Relaxed point defects in TaCu3Te4 (P-43m)

Each is one defect in a periodic cell, named by the atoms that it adds and removes. Nearby atoms may have rearranged, and its site needn't be the most stable one. Unless it was free, the lattice is the bulk crystal's, which may come from another functional.

Ta in place of one Te atom (Cu18Ta7Te23, charge +2, atomic moments summing to 2.2 μB), loosely relaxed in r2SCAN:
48
Lattice="-5.9621 -5.9621 5.9621 -5.9621 5.9621 5.9621 -5.9621 0 -11.9242" pbc="T T T"
Cu -5.869 0.098 -9.022
Te -10.395 -1.592 -7.458
Te -7.491 1.508 -7.535
Cu -8.947 -0.024 -5.97
Ta -5.981 -0.006 -5.965
Ta -11.859 -5.886 -5.892
Cu -11.858 -3.064 -5.885
Ta -11.914 -0.021 -5.946
Cu -11.915 2.977 -5.937
Te -13.435 -1.585 -4.435
Te -7.494 -1.573 -4.445
Te -10.377 1.516 -4.429
Ta -10.275 -4.321 -4.349
Cu -11.919 -0.027 -2.993
Cu -5.974 -0.016 -2.976
Te -7.517 -4.416 -1.57
Te -10.393 -1.566 -1.554
Te -10.382 4.494 -1.577
Te -4.422 -1.53 -1.538
Te -13.48 1.515 -1.539
Te -7.496 1.518 -1.535
Cu -8.961 -5.923 0.004
Cu -11.966 -2.969 -0.015
Cu -5.964 -2.975 -0.017
Ta -11.921 -0.011 -0.024
Cu -8.93 -0.026 -0.02
Ta -5.972 -0.018 0.004
Cu -2.998 0.008 0.009
Cu -11.91 2.977 -0.041
Cu -5.964 2.985 -0.001
Cu -14.958 0.08 0.051
Te -10.442 -4.42 1.53
Te -7.503 -1.557 1.534
Te -13.499 -1.478 1.53
Te -1.522 -1.509 1.51
Te -10.374 1.519 1.485
Te -4.446 1.513 1.546
Te -7.513 4.446 1.517
Cu -11.915 0.021 2.964
Cu -5.976 -0.032 2.987
Te -7.495 -4.469 4.435
Te -10.399 -1.527 4.414
Te -4.471 4.452 4.434
Te -7.47 1.515 4.453
Ta -11.944 -0.001 5.932
Cu -8.943 -0.018 5.95
Te -10.391 1.511 7.467
Cu -11.932 0.008 8.913

Ta in place of one Te atom (Cu18Ta7Te23, charge +4, atomic moments summing to 0.6 μB), loosely relaxed in r2SCAN:
48
Lattice="-5.9621 -5.9621 5.9621 -5.9621 5.9621 5.9621 -5.9621 0 -11.9242" pbc="T T T"
Cu -6.193 -0.233 -8.793
Te -10.308 -1.584 -7.469
Te -7.553 1.506 -7.517
Ta -11.867 -0.045 -5.964
Ta -5.989 0.016 -5.984
Ta -11.899 -5.913 -5.854
Cu -8.952 -0.01 -5.924
Cu -11.246 -3.313 -5.615
Te -13.3 -1.695 -4.474
Te -7.451 -1.561 -4.386
Te -10.382 1.544 -4.423
Ta -9.391 -3.346 -3.637
Cu -11.948 0.001 -3.025
Cu -5.911 0.024 -2.925
Te -7.639 -4.431 -1.682
Te -10.425 -1.65 -1.615
Te -4.367 -1.522 -1.556
Te -16.331 -1.362 -1.46
Te -7.527 1.49 -1.544
Te -13.476 1.57 -1.542
Te -10.381 4.454 -1.529
Cu -5.963 -2.99 -0.111
Cu -8.918 -0.114 -0.055
Ta -11.965 -0.023 -0.078
Cu -8.985 -5.92 0.027
Cu -12.076 -2.966 0.024
Ta -5.966 -0.034 -0.016
Cu -2.967 0.039 0
Cu -11.863 2.935 -0.035
Cu -6.005 2.978 0.009
Cu -15.29 0.728 0.317
Te -10.35 1.427 1.448
Te -10.468 -4.382 1.513
Te -7.485 -1.615 1.489
Te -13.641 -1.356 1.457
Te -4.464 1.515 1.53
Te -7.513 4.479 1.537
Cu -11.949 -0.014 2.903
Cu -5.952 -0.075 2.969
Te -10.454 -1.53 4.416
Te -7.455 1.466 4.432
Te -7.385 -4.368 4.55
Cu -8.919 -0.088 5.94
Ta -12.008 0.012 5.89
Cu -5.92 2.984 5.911
Te -10.411 1.48 7.398
Te -7.526 4.377 7.418
Cu -11.948 0.052 8.952

Ta in place of one Te atom (Cu18Ta7Te23, charge -2, atomic moments summing to 0.7 μB), loosely relaxed in r2SCAN:
48
Lattice="-5.9621 -5.9621 5.9621 -5.9621 5.9621 5.9621 -5.9621 0 -11.9242" pbc="T T T"
Te -7.476 -1.498 -10.366
Cu -5.836 0.083 -8.982
Te -10.386 -1.519 -7.478
Te -7.433 1.506 -7.506
Cu -8.936 0.018 -5.962
Cu -11.85 -3 -5.92
Ta -5.996 -0.054 -5.929
Cu -2.983 0.001 -5.935
Ta -11.706 -5.704 -5.728
Te -10.392 1.563 -4.452
Te -7.552 -1.597 -4.414
Te -13.411 -1.534 -4.439
Te -4.465 1.49 -4.394
Ta -10.3 -4.223 -4.285
Cu -5.995 -0.06 -2.958
Cu -11.911 0.021 -2.991
Te -7.53 -4.422 -1.554
Te -10.382 -1.583 -1.569
Te -16.301 -1.471 -1.503
Te -4.402 -1.514 -1.507
Te -13.433 1.525 -1.487
Te -7.496 1.518 -1.525
Te -10.388 4.468 -1.524
Cu -11.933 -2.986 0.027
Cu -5.956 -2.979 -0.019
Cu -8.915 -0.058 -0.014
Ta -11.894 -0.04 -0.022
Ta -5.953 -0.004 0.015
Cu -2.93 0.028 0.004
Cu -11.889 2.976 0.025
Cu -5.962 2.986 0.018
Cu -14.944 0.159 0.129
Te -13.476 -1.47 1.531
Te -10.352 1.49 1.517
Te -4.424 1.525 1.535
Te -7.473 -1.549 1.552
Te -7.473 4.455 1.556
Cu -11.92 0.007 2.988
Cu -5.963 0.019 2.991
Te -7.484 -4.395 4.434
Te -10.393 -1.516 4.446
Te -7.484 1.572 4.435
Ta -5.963 0.024 5.949
Cu -5.954 3.072 5.95
Ta -11.946 0.015 5.958
Cu -8.933 0.021 5.96
Te -10.403 1.523 7.486
Cu -11.918 0.009 8.991
